Relaxed structures: amorphous SiO2/HfO2 with an oxide layer of 50% Al and 50% Sr

Each slab has the added oxide between SiO2 below and HfO2 above. Learned potentials melted, quenched and relaxed it. DFT then relaxed only its middle, for up to 12 steps.

A slab (Al4Hf24O106Si24Sr4), relaxed in r2SCAN:
162
Lattice="10.5 0 0 0 10.5 0 0 0 29" pbc="T T F"
O 0.8 4.905 5.371
O 2.121 7.28 5.355
O 0.813 2.128 5.716
O 10.127 7.461 5.726
O 3.674 9.359 5.66
O 4.831 1.484 5.765
O 3.021 3.514 5.832
Si 0.868 6.426 5.939
O 6.137 9.443 5.995
Si 1.425 3.586 6.12
O 0.05 10.174 6.129
Si 4.831 10.38 6.239
Si 3.241 7.932 6.327
Si 4.372 2.923 6.52
O 5.405 4.219 6.505
O 4.287 6.705 6.511
O 6.742 6.724 6.748
Si 9.913 8.779 6.68
Si 0.687 0.964 6.866
O 8.355 8.876 6.909
Si 6.857 8.357 6.991
Si 5.452 5.758 7.118
O 2.126 0.716 7.609
O 1.055 6.288 7.557
O 1.073 3.748 7.695
O 2.691 8.242 7.844
O 4.603 10.493 7.831
O 10.264 1.556 8.09
O 4.023 2.496 8.063
O 0.096 8.623 8.142
Si 1.317 7.613 8.447
Si 3.498 0.993 8.461
O 6.269 8.581 8.477
O 5.309 5.519 8.725
Si 0.381 2.865 8.849
O 9.636 3.654 9.493
O 3.133 0.517 9.941
O 1.474 2.683 10.021
O 1.475 7.301 9.976
Si 6.459 8.335 10.075
Si 5.053 5.825 10.301
O 7.87 7.614 10.425
O 5.201 7.416 10.499
O 3.58 5.484 10.864
Si 9.241 3.963 11.022
O 6.291 9.58 11.117
O 9.317 5.554 11.225
O 6.137 5.192 11.345
O 7.855 3.261 11.371
Si 2.762 0.137 11.45
O 5.172 2.725 11.461
Si 1.201 7.825 11.464
Si 1.346 2.77 11.63
Si 8.817 7.057 11.643
O 10.13 8.058 11.702
O 2.031 9.213 11.661
Si 6.366 3.63 11.911
O 10.326 3.185 12
O 1.865 1.321 12.149
O 4.188 0.218 12.201
O 2.287 3.869 12.343
Si 2.808 5.427 12.287
O 1.614 6.525 12.336
Si 5.466 9.76 12.499
O 8.22 7.018 13.109
O 4.824 8.539 13.326
Sr 4.22 2.34 13.54
O 6.431 0.067 13.584
O 6.456 3.699 13.557
O 3.619 5.633 13.652
Sr 6.144 6.188 13.99
O 3.074 0.149 14.636
Al 3.663 8.928 14.733
O 2.191 7.944 14.8
O 2.188 2.571 15.06
Sr 9.731 7.159 15.119
Si 6.647 10.036 15.125
Al 2.942 6.411 15.241
Sr 8.089 3 15.26
O 7.156 8.477 15.36
Si 2.25 1.044 15.675
O 4.436 7.419 15.694
O 1.339 5.426 15.785
O 5.122 9.848 15.812
O 7.599 0.545 15.926
O 7.966 5.347 15.859
O 0.826 0.422 16.043
Al 2.355 3.997 16.018
O 3.88 4.885 16.086
Al 5.814 8.113 16.489
O 3.029 1.291 17.129
O 6.113 6.689 17.584
O 9.688 6.658 17.642
O 2.16 3.799 17.737
O 9.485 1.369 17.818
O 6.164 4.109 17.816
O 9.597 4.079 17.769
Hf 7.928 5.385 17.845
O 9.517 9.325 17.793
O 6.061 1.29 17.893
O 2.623 6.462 17.903
O 6.115 9.2 17.904
O 2.575 9.392 17.921
Hf 0.654 0.036 18.001
Hf 4.471 5.419 18
Hf 4.388 0.095 18.11
Hf 7.845 0.22 18.115
Hf 0.803 5.44 18.1
O 0.945 1.564 19.34
Hf 6.095 2.755 19.326
Hf 9.56 2.776 19.324
Hf 2.604 7.967 19.347
Hf 9.593 7.983 19.332
Hf 2.553 2.738 19.384
O 7.87 6.821 19.446
O 4.202 1.583 19.505
O 4.434 6.864 19.529
Hf 6.169 7.92 19.468
O 7.816 1.618 19.622
O 0.815 6.852 19.587
O 7.863 4.12 19.746
O 4.265 4.155 19.655
O 0.801 4.148 19.81
O 0.765 9.355 19.785
O 4.367 9.391 19.812
O 7.833 9.395 19.804
O 2.572 3.002 21.451
O 6.07 3.004 21.453
O 9.571 2.999 21.455
O 9.571 8.248 21.465
O 2.572 8.25 21.467
O 6.07 8.252 21.467
O 2.572 0.276 21.654
O 6.075 0.277 21.657
O 9.572 0.271 21.659
O 2.571 5.529 21.652
O 6.077 5.528 21.657
O 9.574 5.526 21.652
Hf 0.822 4.414 21.937
Hf 4.323 4.416 21.937
Hf 7.824 4.414 21.94
Hf 0.824 9.662 21.95
Hf 4.322 9.664 21.95
Hf 7.821 9.662 21.952
Hf 9.573 1.748 23.039
Hf 2.574 1.753 23.036
Hf 6.073 1.752 23.038
Hf 2.573 6.995 23.046
Hf 6.074 6.997 23.048
Hf 9.574 6.995 23.046
O 0.825 3.043 23.408
O 4.319 3.044 23.408
O 7.819 3.041 23.41
O 0.823 8.29 23.422
O 4.321 8.29 23.422
O 7.818 8.288 23.424
O 0.823 0.604 23.469
O 4.323 0.605 23.467
O 7.823 0.603 23.472
O 0.822 5.848 23.468
O 4.323 5.849 23.466
O 7.828 5.848 23.471

A slab (Al4Hf24O106Si24Sr4), relaxed in r2SCAN:
162
Lattice="10.5 0 0 0 10.5 0 0 0 29" pbc="T T F"
O 8.537 1.519 5.39
O 7.627 9.33 5.426
O 7.318 6.586 5.492
O 9.685 7.836 5.622
O 0.241 3.421 5.733
O 8.149 4.062 5.665
O 1.026 5.926 5.896
Si 9.214 2.897 6.049
O 5.529 4.662 6.037
Si 7.677 0.293 6.121
Si 8.112 7.9 6.056
Si 7.079 5.138 6.226
O 2.837 4.144 6.284
Si 1.261 4.443 6.534
Si 0.442 7.311 6.475
O 6.146 0.677 6.554
O 1.574 8.473 6.741
Si 4.309 4.074 6.963
O 4.557 2.524 7.275
O 8.451 0.153 7.538
O 9.367 2.627 7.647
O 7.882 7.853 7.677
O 7.405 5.312 7.818
Si 5.653 1.527 7.873
O 10.353 6.924 7.926
O 3.285 7.091 8.038
Si 2.449 8.462 8.124
O 0.984 4.418 8.153
Si 8.473 1.536 8.407
O 4.376 4.827 8.397
O 7.002 2.208 8.477
O 3.362 9.729 8.472
Si 7.291 6.694 8.666
O 5.745 7.101 8.815
Si 4.351 6.326 8.973
O 5.083 0.9 9.252
Si 10.497 7.573 9.443
O 1.398 8.398 9.369
O 2.286 2.682 9.669
Si 1.289 3.97 9.651
O 9.208 1.229 9.805
Si 4.026 10.306 9.775
O 9.323 8.617 9.897
O 7.923 6.272 10.067
O 10.337 3.545 10.281
O 1.995 5.053 10.605
O 4.163 6.381 10.611
O 0 6.493 10.635
O 4.734 9.133 10.556
O 2.966 0.39 10.806
Si 10.036 2.102 10.906
Si 2.488 1.925 11.114
O 7.139 9.615 11.11
Si 8.569 8.89 11.302
O 0.932 1.528 11.507
Si 1.199 6.011 11.683
Si 7.745 6.119 11.677
Si 5.695 9.325 11.841
O 6.23 5.569 11.917
O 3.469 2.571 12.148
Si 4.842 6.443 12.104
O 9.077 1.99 12.197
Sr 5.867 2.311 12.174
O 8.218 7.582 12.201
O 9.503 9.845 12.198
O 1.844 7.296 12.318
O 8.61 5.056 12.483
O 5.479 7.897 12.559
O 0.643 4.933 12.813
O 5.366 10.484 12.871
Sr 1.873 9.455 13.085
Si 9.312 0.661 13.15
O 4.032 5.981 13.396
Si 9.733 5.026 13.657
O 0.172 0.523 14.02
O 7.988 0.81 14.053
O 6.732 3.096 14.209
O 9.477 3.656 14.492
O 9.889 6.249 14.675
Al 8.271 2.426 15.03
Al 3.664 6.421 15.067
Sr 6.263 9.888 15.195
O 0.874 8.801 15.27
Sr 1.127 3.323 15.528
Al 10.219 10.178 15.616
Al 0.576 7.104 15.661
O 4.071 8.08 15.704
O 4.372 1.773 15.83
Hf 5.597 3.271 15.78
O 2.058 6.08 15.766
O 8.75 9.115 15.828
O 4.49 4.997 15.88
O 9.524 1.412 15.957
O 7.409 2.658 16.655
O 10.394 7.113 17.362
O 2.54 3.24 17.522
O 5.176 10.251 17.523
O 10.444 10.296 17.547
O 2.611 10.383 17.547
O 10.325 3.243 17.661
Hf 3.804 8.688 17.65
Hf 9.014 8.668 17.724
O 5.076 3.335 17.815
Hf 3.725 1.534 17.874
Hf 9.035 1.647 17.914
Hf 3.737 4.939 17.862
O 4.601 6.78 17.901
O 7.922 10.392 18.025
O 7.34 8.04 18.545
O 7.287 5.158 18.929
O 2.103 5.292 18.939
O 2.171 8.324 18.907
Hf 1.19 10.291 19.136
Hf 1.034 3.381 19.155
Hf 6.1 6.731 19.246
Hf 0.742 6.77 19.194
Hf 6.321 10.402 19.193
Hf 6.424 3.465 19.291
O 2.221 1.575 19.351
O 7.504 1.844 19.35
O 4.942 1.448 19.583
O 10.221 1.494 19.637
O 10.133 8.594 19.634
O 4.994 8.694 19.623
O 4.797 4.968 19.697
O 10.249 5.065 19.752
O 0.839 3.312 21.323
O 6.087 3.317 21.303
O 0.838 6.817 21.326
O 6.085 6.821 21.305
O 0.839 10.319 21.325
O 6.084 10.328 21.301
O 3.557 3.319 21.507
O 8.812 3.314 21.511
O 3.555 6.821 21.503
O 8.812 6.818 21.514
O 3.555 10.32 21.505
O 8.811 10.317 21.509
Hf 4.675 1.57 21.786
Hf 9.929 1.566 21.806
Hf 4.673 5.071 21.786
Hf 9.927 5.066 21.808
Hf 4.672 8.572 21.784
Hf 9.928 8.568 21.808
Hf 2.094 3.316 22.905
Hf 7.335 3.315 22.892
Hf 2.094 6.818 22.906
Hf 7.335 6.819 22.892
Hf 2.094 10.318 22.906
Hf 7.335 10.319 22.89
O 0.798 1.57 23.283
O 3.243 1.567 23.323
O 6.042 1.575 23.262
O 8.484 1.565 23.324
O 0.797 5.067 23.282
O 3.241 5.07 23.321
O 6.041 5.072 23.259
O 8.481 5.065 23.323
O 0.798 8.569 23.283
O 3.242 8.568 23.322
O 6.042 8.577 23.255
O 8.482 8.569 23.326

A slab (Al4Hf24O106Si24Sr4), relaxed in r2SCAN:
162
Lattice="10.5 0 0 0 10.5 0 0 0 29" pbc="T T F"
O 0.289 7.352 5.408
O 8.168 8.371 5.407
O 5.524 9.154 5.538
O 7.539 0.433 5.567
O 8.546 5.795 5.616
O 2.95 8.216 5.613
O 7.878 3.098 5.942
Si 9.219 7.242 5.941
Si 7.068 9.426 6.008
O 3.415 0.221 6.269
O 9.895 1.526 6.335
O 10.325 4.081 6.313
Si 1.636 7.568 6.335
Si 4.06 9.236 6.268
Si 8.265 1.59 6.444
Si 8.732 4.411 6.435
O 1.94 2.366 6.462
Si 0.412 2.685 6.878
O 2.099 6.208 7.107
Si 2.875 1.327 7.312
O 1.203 8.597 7.524
O 9.375 7.399 7.559
O 7.112 9.356 7.64
O 4.313 8.902 7.819
O 7.849 1.303 8.022
O 4.19 2.051 7.958
O 8.316 4.594 7.979
Si 10.303 8.498 8.322
O 9.588 9.929 8.272
O 1.874 0.763 8.502
O 0.317 2.795 8.507
O 5.764 4.244 8.508
O 3.12 4.274 8.533
Si 2.657 5.803 8.582
Si 8.041 10.284 8.608
Si 4.426 3.384 8.861
O 3.954 6.67 9.038
Si 7.216 4.676 9.17
Si 4.003 8.276 9.256
Si 0.966 1.684 9.493
O 1.535 6.051 9.707
O 7.183 6.209 9.732
O 10.493 8.116 9.883
O 2.534 8.582 9.893
O 7.615 10.331 10.144
O 0.119 0.637 10.443
Si 1.397 7.511 10.372
O 5.039 8.856 10.356
O 1.825 2.559 10.513
O 4.462 3.139 10.477
O 7.662 3.776 10.485
O 10.14 3.418 11.303
Si 7.526 6.638 11.287
O 8.16 8.134 11.394
O 4.428 0.742 11.457
Si 7.774 9.657 11.599
Si 8.762 4.112 11.68
O 8.842 5.746 11.738
Si 4.865 9.728 11.72
Si 4.261 2.313 11.886
Si 0.014 0.396 12.041
Si 1.2 3.03 11.96
O 1.629 7.367 11.955
O 6.288 6.483 12.233
O 6.358 9.81 12.413
O 8.996 10.4 12.411
O 1.446 4.49 12.643
O 3.685 9.045 12.632
O 2.826 2.472 12.658
O 1.087 9.803 12.663
O 0.467 1.73 12.833
O 5.323 2.899 12.946
Si 2.144 8.58 12.896
Sr 4.453 5.369 13.017
O 8.335 3.788 13.262
Al 1.438 4.62 14.333
O 2.039 7.978 14.373
Al 8.782 4.894 14.558
Sr 2.055 1.101 14.703
Sr 6.551 2.278 14.792
O 10.466 5.534 14.898
O 3.044 4.916 14.976
O 4.879 7.276 14.965
O 7.718 6.16 15.161
O 0.962 3.252 15.384
Sr 10.049 7.978 15.399
Al 6.481 7.362 15.61
Al 3.366 7.915 15.571
O 3.618 9.653 15.863
O 0.523 10.101 15.87
O 3.977 2.043 15.988
O 8.675 3.825 16.05
O 7.391 8.877 16.034
O 5.842 4.11 16.355
Hf 3.835 3.898 16.504
Hf 0.189 4.346 16.832
O 2.576 7.084 16.928
Hf 7.414 4.944 17.291
O 6.237 6.637 17.265
O 5.941 1.067 17.385
Hf 3.944 0.167 17.457
O 2.108 1.297 17.54
O 9.321 5.891 17.472
O 9.086 0.556 17.665
O 2.079 4.223 17.671
Hf 7.278 9.991 17.682
Hf 0.635 10.274 17.75
O 10.487 8.391 18.065
O 5.335 9.207 18.196
O 10.495 3.281 18.517
O 2.444 9.387 18.461
O 7.49 3.346 18.632
O 4.165 3.427 18.614
Hf 2.211 7.43 18.789
Hf 2.162 2.609 18.987
Hf 9.275 7.147 19.046
Hf 5.839 7.469 19.033
O 7.739 8.564 18.982
Hf 9.089 1.992 19.077
Hf 5.74 2.265 19.052
O 4.003 6.637 19.441
O 0.446 1.026 19.549
O 4.015 1.076 19.485
O 7.449 6.058 19.467
O 0.586 6.307 19.548
O 7.358 0.9 19.576
O 2.235 2.204 21.163
O 5.732 2.201 21.161
O 9.235 2.199 21.161
O 5.734 7.45 21.159
O 9.237 7.449 21.159
O 2.228 7.452 21.157
O 9.234 4.921 21.348
O 2.233 4.926 21.352
O 5.735 4.924 21.353
O 2.235 10.178 21.354
O 5.734 10.174 21.351
O 9.234 10.174 21.35
Hf 0.485 0.794 21.644
Hf 3.985 0.795 21.645
Hf 7.485 0.792 21.643
Hf 0.483 6.043 21.641
Hf 3.984 6.042 21.64
Hf 7.486 6.041 21.642
Hf 2.233 3.458 22.745
Hf 5.734 3.456 22.744
Hf 9.234 3.457 22.743
Hf 2.232 8.706 22.741
Hf 5.733 8.707 22.741
Hf 9.234 8.706 22.742
O 0.484 2.166 23.117
O 3.985 2.167 23.118
O 7.484 2.165 23.113
O 0.483 7.415 23.115
O 3.98 7.416 23.108
O 7.486 7.415 23.111
O 0.482 4.608 23.17
O 3.983 4.608 23.171
O 7.485 4.607 23.171
O 0.483 9.857 23.171
O 3.984 9.857 23.171
O 7.483 9.856 23.17

A slab (Al4Hf24O106Si24Sr4), relaxed in r2SCAN:
162
Lattice="10.5 0 0 0 10.5 0 0 0 29" pbc="T T F"
O 8.62 4.161 5.301
O 5.714 4.137 5.493
O 0.747 5.16 5.459
O 2.702 7.331 5.586
O 5.277 7.773 5.772
O 3.892 2.138 5.921
O 7.341 6.293 5.91
Si 7.195 4.681 5.971
Si 10.064 4.243 6.12
O 3.81 9.864 6.098
O 3.202 4.806 6.209
Si 2.022 5.938 6.175
Si 4.367 3.67 6.343
Si 3.845 8.242 6.34
O 0.061 2.708 6.469
Si 6.628 7.547 6.626
O 7.486 8.92 6.559
O 9.301 0.423 6.739
Si 3.911 0.792 6.879
Si 8.727 9.537 7.39
O 7.202 4.192 7.509
O 9.757 8.275 7.472
Si 9.943 1.676 7.594
O 9.688 4.899 7.572
O 1.394 6.51 7.558
O 2.667 0.768 7.889
O 5.21 1.019 7.875
O 4.679 3.568 7.933
O 3.847 7.892 7.944
O 6.277 7.185 8.193
Si 0.535 7.675 8.278
Si 8.517 4.153 8.429
O 8.979 2.593 8.545
O 1.433 8.998 8.522
O 0.371 0.977 8.725
O 8.257 10.079 8.84
Si 1.675 0.043 8.926
Si 5.148 2.332 8.861
Si 4.896 7.31 9.051
O 6.499 2.669 9.715
O 0.1 6.999 9.692
O 8.309 5.039 9.766
O 4.312 6.072 9.912
O 4.073 1.963 10.066
O 5.186 8.428 10.157
O 2.37 10.487 10.36
Si 8.477 10.458 10.367
O 9.896 9.742 10.709
O 8.461 1.47 10.92
O 1.992 5.534 11.035
Si 0.637 6.379 11.065
O 7.164 9.871 11.062
Si 3.478 0.901 11.156
Si 7.163 2.42 11.213
Si 8.381 5.184 11.377
Si 3.616 5.754 11.381
Si 5.737 9.247 11.39
O 4.654 10.378 11.72
O 9.937 5.546 11.764
O 7.823 3.772 11.903
O 0.938 7.828 11.982
Si 10.231 9.095 12.142
O 4.38 4.603 12.153
O 7.445 6.258 12.164
O 6.1 2.021 12.315
O 3.489 7.109 12.316
O 2.682 1.394 12.441
O 8.919 8.277 12.498
O 6.151 8.449 12.769
Si 7.551 7.621 13.08
O 0.293 10.144 13.137
Si 2.297 7.811 13.185
Al 1.848 0.31 13.567
O 2.771 9.278 13.564
Hf 5.506 3.669 13.695
Sr 5.767 0.418 14.264
O 1.709 6.93 14.363
O 4.251 2.418 14.572
O 7.82 7.599 14.643
O 6.899 2.716 14.868
O 5.443 5.101 14.954
O 8.171 0.309 15.11
O 1.71 1.027 15.1
Al 8.345 2.027 15.589
Sr 10.07 6.217 15.565
Hf 2.765 2.449 15.846
O 9.551 3.382 15.772
Sr 3.752 6.448 15.754
Al 7.976 9.161 15.751
O 2.407 4.359 16.088
O 6.198 9.155 16.111
O 9.462 8.472 16.424
Sr 6.113 3.846 17.107
O 8.089 2.161 17.388
O 3.876 2.612 17.539
O 1.042 2.703 17.748
O 8.207 5.176 17.678
O 4.103 0.015 17.816
Hf 9.657 3.627 17.755
O 1.08 0.006 17.926
O 0.691 5.319 17.88
O 4.216 5.355 17.889
Hf 5.782 9.257 18.048
O 7.889 9.994 17.992
Hf 2.51 4.147 18.207
Hf 9.965 9.209 18.19
O 3.929 8.123 18.34
Al 2.606 9.441 18.401
O 1.31 8.109 18.482
O 6.351 7.47 18.808
O 6.113 2.277 19.144
Hf 7.823 1.164 19.197
O 9.392 7.561 19.225
Hf 4.325 1.43 19.326
Hf 0.906 1.396 19.426
O 9.567 2.352 19.379
Hf 7.877 6.162 19.353
Hf 4.552 6.495 19.437
Hf 0.65 6.499 19.511
O 2.622 2.563 19.677
O 2.567 5.572 19.814
O 6.006 10.37 19.78
O 9.692 10.432 19.832
O 9.617 5.104 19.882
O 6.113 5.21 19.852
O 2.625 10.428 19.891
O 0.85 3.416 21.454
O 4.348 3.421 21.451
O 7.857 3.415 21.453
O 0.853 8.665 21.461
O 4.352 8.669 21.459
O 7.861 8.664 21.462
O 4.353 5.947 21.646
O 0.849 0.693 21.657
O 4.35 0.695 21.651
O 7.853 0.691 21.655
O 0.851 5.943 21.654
O 7.853 5.944 21.651
Hf 2.602 4.833 21.935
Hf 6.102 4.834 21.934
Hf 9.602 4.83 21.939
Hf 2.599 10.081 21.944
Hf 6.1 10.082 21.943
Hf 9.602 10.079 21.948
Hf 0.85 2.17 23.041
Hf 4.349 2.171 23.035
Hf 7.851 2.168 23.039
Hf 0.853 7.416 23.046
Hf 4.354 7.417 23.041
Hf 7.855 7.415 23.045
O 2.599 3.465 23.41
O 6.098 3.464 23.405
O 9.6 3.464 23.415
O 2.601 8.713 23.418
O 6.104 8.713 23.415
O 9.605 8.711 23.424
O 2.6 1.025 23.466
O 6.098 1.024 23.464
O 9.599 1.022 23.47
O 2.606 6.27 23.463
O 6.102 6.271 23.462
O 9.601 6.269 23.467

A slab (Al4Hf24O106Si24Sr4), relaxed in r2SCAN:
162
Lattice="10.5 0 0 0 10.5 0 0 0 29" pbc="T T F"
O 6.755 5.609 5.489
O 3.919 6.022 5.479
O 9.316 6.219 5.496
O 10.026 8.776 5.495
O 8.464 3.611 5.663
O 1.366 6.71 5.661
O 8.96 0.891 5.878
Si 8.218 5.173 6.062
Si 10.4 7.28 6.063
O 2.693 2.35 6.175
O 5.055 3.831 6.23
Si 5.292 5.45 6.162
O 0.951 0.298 6.343
Si 9.948 10.167 6.345
Si 2.692 6.386 6.513
Si 8.991 2.382 6.582
Si 4.161 2.634 6.847
O 4.995 1.237 6.87
Si 1.38 1.749 6.941
O 0.071 2.704 6.854
O 3.12 7.67 7.407
O 5.401 6.365 7.529
O 5.299 9.043 7.481
O 2.547 5.173 7.606
O 8.339 5.241 7.681
O 10.437 7.407 7.694
O 9.418 9.768 7.843
O 8.08 2.36 7.936
Si 5.199 0.071 7.996
Si 4.609 7.704 8.064
O 3.86 3.095 8.369
O 1.715 1.569 8.504
O 6.625 0.3 8.704
Si 9.597 8.398 8.693
Si 3.162 4.442 8.934
O 3.906 0.121 8.974
O 8.208 7.57 8.963
Si 8.342 5.941 9.122
Si 7.534 1.536 9.188
Si 2.401 0.451 9.46
O 1.741 9.484 9.531
O 4.579 7.911 9.642
O 9.857 5.683 9.747
O 4.245 5.204 9.855
O 6.511 2.548 10.008
O 2.001 4.016 10.007
O 7.278 5.177 10.068
O 8.695 1.163 10.242
O 9.947 8.809 10.186
Si 0.928 8.886 10.811
Si 6.997 3.844 10.926
O 2.448 1.049 10.96
O 1.199 7.297 11.133
Si 10.464 6.185 11.16
Al 4.897 8.293 11.319
Si 4.55 5.292 11.461
Sr 4.965 0.989 11.638
Si 1.878 4.048 11.634
O 6.248 9.384 11.559
O 8.292 3.291 11.728
Si 8.729 1.691 11.809
O 5.665 4.119 11.812
O 9.181 6.749 11.909
O 0.612 4.981 12.023
O 4.956 6.699 12.012
O 0.977 9.855 12.063
O 3.187 4.83 12.242
Si 1.362 1.059 12.334
O 3.744 9.306 12.263
O 10.197 1.426 12.402
O 1.781 2.713 12.465
O 7.569 0.946 12.645
Al 7.267 9.711 12.912
O 8.85 9.023 13.241
Si 8.768 7.397 13.319
O 7.201 7.096 13.518
O 1.952 0.678 13.825
Hf 3.173 9.428 14.179
Sr 2.116 6.227 14.338
O 9.771 6.777 14.434
O 6.337 9.622 14.439
O 4.2 7.747 14.671
Sr 10.207 10.397 14.867
Hf 6.1 7.291 15.155
O 1.592 8.641 15.165
O 4.2 0.266 15.258
Si 5.797 0.16 15.59
O 6.49 1.592 15.702
O 2.086 4.588 15.848
O 7.069 5.525 15.768
Sr 2.294 2.192 16.011
O 10.269 1.881 16.109
O 7.7 8.082 16.12
Hf 8.973 6.264 16.224
O 9.911 4.671 16.826
O 6.061 10.097 17.119
O 2.635 6.885 17.204
O 1.536 10.475 17.202
O 5.215 3.506 17.328
O 5.48 6.959 17.255
O 10.313 7.365 17.318
Hf 1.486 8.484 17.279
Hf 1.355 5.178 17.641
Hf 6.555 4.99 17.701
Hf 6.703 1.782 17.76
Hf 9.889 2.669 17.77
O 7.846 3.432 17.884
Hf 6.913 8.43 18.031
O 1.281 3.281 18.082
O 8.484 0.908 18.216
O 8.028 6.427 18.237
O 3.239 1.677 18.494
Hf 4.026 7.035 18.823
O 2.948 8.828 18.768
Hf 4.029 3.42 18.971
O 3.01 5.175 18.951
Hf 2.177 0.194 19.114
Al 9.522 7.111 19.13
O 8.553 8.786 19.052
Al 9.52 10.343 19.228
O 0.285 1.268 19.301
O 0.175 5.739 19.328
O 0.432 9.089 19.291
O 5.646 1.995 19.4
O 5.474 5.302 19.361
O 5.514 8.459 19.392
O 4.192 0.047 21.015
O 9.442 0.052 21.012
O 4.196 3.548 21.015
O 9.445 3.553 21.014
O 9.449 7.045 21.015
O 4.198 7.053 21.018
O 1.467 0.047 21.208
O 6.717 0.048 21.212
O 1.471 3.548 21.21
O 6.721 3.549 21.209
O 1.476 7.047 21.209
O 6.723 7.046 21.211
Hf 0.353 1.798 21.496
Hf 5.603 1.799 21.499
Hf 0.355 5.298 21.499
Hf 5.607 5.297 21.499
Hf 0.356 8.796 21.495
Hf 5.604 8.796 21.5
Hf 2.938 0.046 22.597
Hf 8.188 0.048 22.597
Hf 2.938 3.545 22.599
Hf 8.19 3.548 22.598
Hf 2.942 7.046 22.6
Hf 8.192 7.047 22.599
O 1.789 1.795 23.025
O 4.23 1.797 22.967
O 7.04 1.8 23.026
O 9.48 1.8 22.965
O 1.792 5.298 23.029
O 4.233 5.295 22.968
O 7.043 5.297 23.028
O 9.484 5.297 22.971
O 1.791 8.796 23.024
O 4.233 8.799 22.973
O 7.042 8.796 23.026
O 9.482 8.8 22.963

A slab (Al4Hf24O106Si24Sr4), relaxed in r2SCAN:
162
Lattice="10.5 0 0 0 10.5 0 0 0 29" pbc="T T F"
O 10.09 9.16 5.335
O 9.346 1.275 5.419
O 10.116 6.56 5.405
O 9.196 4.045 5.551
O 2.081 8.043 5.644
Si 0.441 7.893 5.916
O 7.469 5.895 6.085
Si 9.2 10.285 6.111
Si 9.087 5.543 6.196
O 4.703 9.292 6.235
O 7.614 9.796 6.207
Si 9.341 2.633 6.34
O 5.853 1.203 6.401
O 4.55 5.86 6.392
Si 3.198 8.731 6.717
Si 6.062 10.117 6.747
O 5.995 3.833 6.862
Si 6.083 5.442 6.858
O 0.166 2.857 7.242
Si 6.465 2.39 7.344
O 8.076 2.392 7.32
O 2.293 9.936 7.311
O 10.027 10.475 7.516
Si 3.392 6.002 7.593
O 0.282 7.858 7.558
O 1.754 5.787 7.659
O 9.614 5.577 7.773
O 3.493 7.612 7.869
Si 1.002 10.329 8.211
O 6.267 6.156 8.301
Si 0.398 6.431 8.368
O 6.15 9.936 8.363
O 3.85 4.76 8.563
O 1.461 1.271 8.792
Si 0.568 2.601 8.784
O 6.029 2.026 8.862
O 1.526 3.772 9.337
Si 6.144 0.551 9.53
O 0.808 9.468 9.58
O 9.749 2.609 9.691
Si 2.989 4.198 9.852
Si 6.702 6.125 9.852
O 0.253 6.492 9.953
O 8.137 6.88 9.994
O 3.8 2.933 10.43
O 6.838 4.593 10.458
O 5.564 6.965 10.636
Si 9.485 6.94 10.88
O 6.246 0.219 11.003
O 9.482 0.401 10.968
O 2.825 5.301 11.041
Si 0.125 9.744 11.036
Si 9.684 2.001 11.197
O 9.816 8.399 11.442
O 8.337 2.685 11.81
Si 7.033 3.66 11.79
O 0.522 2.239 12.032
Si 4.136 2.559 11.985
O 5.767 2.711 12.136
O 9.293 6.033 12.195
Si 5.374 7.278 12.233
O 1.213 10.039 12.175
O 3.474 1.174 12.393
Si 3.161 5.197 12.66
O 4.694 8.596 12.722
Al 1.719 1.15 12.811
O 6.922 7.206 12.843
O 4.616 5.95 12.851
O 3.454 3.648 12.968
O 7.301 4.651 13.045
Si 8.045 6.097 13.246
O 2.104 5.824 13.643
Sr 6.1 10.364 13.591
Sr 1.795 8.207 13.923
O 8.496 0.761 14.432
O 1.47 1.251 14.478
Sr 8.943 3.078 14.725
O 8.388 6.253 14.753
Sr 5.527 5.701 15.293
Al 1.632 5.358 15.544
O 0.621 6.882 15.533
O 7.485 9.204 15.518
O 10.407 9.653 15.544
Si 8.813 10.178 15.557
Al 1.546 0.122 15.715
O 6.97 3.88 15.723
O 0.169 4.338 15.711
O 2.939 9.521 15.653
O 3.322 4.77 15.799
Al 9.546 6.368 16.069
O 5.306 7.839 17.166
O 8.977 7.774 17.242
O 8.75 10.468 17.241
O 1.397 0.217 17.432
O 8.879 2.674 17.393
O 8.905 5.28 17.381
O 5.37 10.372 17.42
O 5.203 2.655 17.451
O 1.846 2.809 17.518
O 1.649 5.382 17.518
Hf 7.01 3.751 17.649
O 5.383 5.163 17.562
Hf 3.67 9.082 17.583
Hf 6.97 9.071 17.598
Hf 3.572 3.923 17.691
O 1.822 8.154 17.67
Hf 0.083 3.847 17.79
Hf 0.055 9.041 17.847
Hf 5.263 1.249 18.954
Hf 8.795 1.254 18.971
Hf 1.834 1.374 19.036
Hf 5.35 6.497 19.007
Hf 8.804 6.453 19.041
O 7.077 7.618 19.046
Hf 1.852 6.609 19.052
O 3.685 7.635 19.144
O 7.046 2.281 19.166
O 0.037 2.337 19.276
O 3.569 2.383 19.303
O 0.01 7.596 19.302
O 3.484 10.332 19.266
O 7.136 10.255 19.343
O 3.522 5.113 19.404
O 7.139 5.071 19.424
O 10.389 10.269 19.44
O 10.477 5.049 19.469
O 1.786 0.939 21.099
O 5.298 0.933 21.103
O 8.798 0.938 21.1
O 1.781 6.186 21.096
O 5.297 6.183 21.098
O 8.786 6.189 21.099
O 1.787 3.662 21.289
O 5.29 3.657 21.287
O 8.787 3.662 21.291
O 1.792 8.913 21.285
O 5.295 8.91 21.291
O 8.793 8.911 21.296
Hf 0.036 4.781 21.58
Hf 3.538 4.776 21.577
Hf 7.038 4.78 21.581
Hf 0.043 10.033 21.582
Hf 3.543 10.029 21.582
Hf 7.045 10.028 21.585
Hf 1.787 2.196 22.681
Hf 5.291 2.195 22.682
Hf 8.79 2.195 22.682
Hf 1.789 7.446 22.676
Hf 5.292 7.443 22.679
Hf 8.791 7.443 22.683
O 3.54 0.904 23.049
O 3.539 6.153 23.041
O 0.043 0.905 23.056
O 7.046 0.905 23.054
O 0.037 3.347 23.109
O 3.539 3.345 23.107
O 7.036 3.346 23.111
O 0.036 6.154 23.051
O 7.04 6.153 23.055
O 0.045 8.596 23.109
O 3.54 8.593 23.107
O 7.04 8.595 23.113
